Relaxed structures from a DFT study of SiCl4 adsorbed on a free sheet of graphene

They can include metastable forms and reference structures, such as a clean host or a free molecule. Learned potentials proposed many of the starting structures, and made any amorphous part.

A slab (C50Cl4Si), relaxed in r2SCAN+rVV10 with the first atom held:
55
Lattice="12.2736 0 0 -6.1368 10.6293 0 0 0 21" pbc="T T F"
C 0 0 5.001
C 2.455 0 5.01
C 4.91 0 5.007
C 7.365 0 4.991
C 9.819 -0.001 4.993
C 0 1.417 5
C 2.455 1.417 5.01
C 4.91 1.417 5.007
C 7.365 1.417 4.994
C 9.819 1.417 4.997
C -1.227 2.126 4.999
C 1.227 2.126 5.007
C 3.682 2.126 5.01
C 6.137 2.125 5.003
C 8.591 2.125 4.995
C -1.227 3.542 5
C 1.228 3.543 5.009
C 3.682 3.543 5.011
C 6.137 3.542 5.007
C 8.592 3.542 4.997
C -2.455 4.251 4.999
C 0 4.251 5.006
C 2.455 4.251 5.011
C 4.91 4.251 5.011
C 7.364 4.251 5.004
C -2.454 5.668 5.006
C 0 5.668 5.008
C 2.455 5.669 5.01
C 4.91 5.669 5.011
C 7.364 5.668 5.008
C -3.682 6.377 5.009
C -1.227 6.377 5.008
C 1.228 6.377 5.009
C 3.682 6.377 5.01
C 6.137 6.377 5.01
C -3.682 7.794 5.011
C -1.227 7.794 5.009
C 1.228 7.794 5.005
C 3.682 7.795 5.005
C 6.137 7.794 5.008
C -4.909 8.503 5.01
C -2.455 8.503 5.01
C 0 8.503 5.005
C 2.455 8.503 5
C 4.91 8.503 5.003
C -4.91 9.921 5.008
C -2.454 9.92 5.01
C 0.001 9.92 5.001
C 2.455 9.92 4.991
C 4.91 9.92 4.996
Cl 8.16 0.319 8.381
Cl 11.464 0.345 8.381
Cl 9.788 3.192 8.393
Si 9.804 1.282 9.058
Cl 9.804 1.27 11.08

A slab (C50Cl4Si), relaxed in r2SCAN+rVV10 with the first atom held:
55
Lattice="12.2736 0 0 -6.1368 10.6293 0 0 0 21" pbc="T T F"
C 0 0 5.001
C -2.455 5.669 4.941
C -3.682 6.378 4.942
C -1.228 6.378 4.939
C -3.682 7.795 4.944
C -1.227 7.795 4.939
C -2.455 8.503 4.943
C 2.455 0 4.982
C 4.909 0 4.976
C 7.364 0 4.986
C 9.819 0 4.998
C 0 1.417 5
C 2.455 1.417 4.992
C 4.909 1.417 4.987
C 7.364 1.417 4.989
C 9.819 1.417 4.995
C -1.228 2.126 4.994
C 1.227 2.126 4.996
C 3.682 2.126 4.991
C 6.137 2.126 4.988
C 8.591 2.126 4.988
C -1.228 3.543 4.978
C 1.227 3.543 4.989
C 3.682 3.543 4.992
C 6.137 3.543 4.986
C 8.592 3.543 4.976
C -2.455 4.252 4.963
C 0 4.252 4.976
C 2.455 4.252 4.989
C 4.909 4.252 4.989
C 7.364 4.252 4.975
C 0 5.669 4.959
C 2.455 5.669 4.985
C 4.91 5.669 4.987
C 7.365 5.669 4.963
C 1.227 6.378 4.972
C 3.682 6.378 4.989
C 6.137 6.378 4.978
C 1.227 7.795 4.972
C 3.682 7.795 4.991
C 6.137 7.795 4.981
C -4.909 8.503 4.969
C 0 8.503 4.958
C 2.455 8.503 4.987
C 4.91 8.503 4.993
C -4.909 9.92 4.986
C -2.455 9.92 4.965
C 0 9.92 4.973
C 2.455 9.921 4.991
C 4.909 9.921 5
Cl -1.369 5.444 8.362
Cl 8.066 7.14 8.379
Cl -1.321 8.752 8.36
Si -2.295 7.112 9.037
Cl -2.281 7.113 11.059

A slab (C50Cl4Si), relaxed in r2SCAN+rVV10 with the first atom held:
55
Lattice="12.2736 0 0 -6.1368 10.6293 0 0 0 21" pbc="T T F"
C 0 0 5.001
C 2.455 0 5.01
C 4.91 0 5.017
C 7.364 0 5.016
C 9.819 0 5.007
C 0 1.417 4.993
C 2.455 1.417 5.006
C 4.91 1.417 5.017
C 7.365 1.417 5.012
C 9.819 1.417 4.999
C -1.227 2.125 4.995
C 1.227 2.126 4.994
C 3.682 2.126 5.013
C 6.137 2.126 5.017
C 8.592 2.126 5.002
C -1.227 3.543 4.998
C 1.228 3.543 4.996
C 3.682 3.543 5.014
C 6.137 3.543 5.017
C 8.592 3.543 5.003
C -2.455 4.252 5
C 0 4.252 4.996
C 2.455 4.251 5.008
C 4.91 4.252 5.018
C 7.365 4.252 5.012
C -2.454 5.669 5.002
C 0 5.669 4.999
C 2.455 5.669 5.012
C 4.91 5.669 5.019
C 7.365 5.669 5.015
C -3.682 6.377 5.011
C -1.227 6.377 5
C 1.227 6.377 5.009
C 3.682 6.377 5.018
C 6.137 6.377 5.018
C -3.682 7.795 5.013
C -1.227 7.794 5.01
C 1.228 7.795 5.014
C 3.682 7.795 5.017
C 6.137 7.795 5.016
C -4.909 8.503 5.013
C -2.455 8.503 5.014
C 0 8.503 5.015
C 2.455 8.503 5.016
C 4.91 8.503 5.015
C -4.909 9.92 5.008
C -2.455 9.92 5.015
C 0 9.92 5.018
C 2.455 9.92 5.014
C 4.91 9.921 5.008
Cl 0.489 2.601 8.374
Cl 9.459 2.605 8.381
Cl -1.161 5.463 8.379
Si -1.161 3.556 9.051
Cl -1.156 3.556 11.073
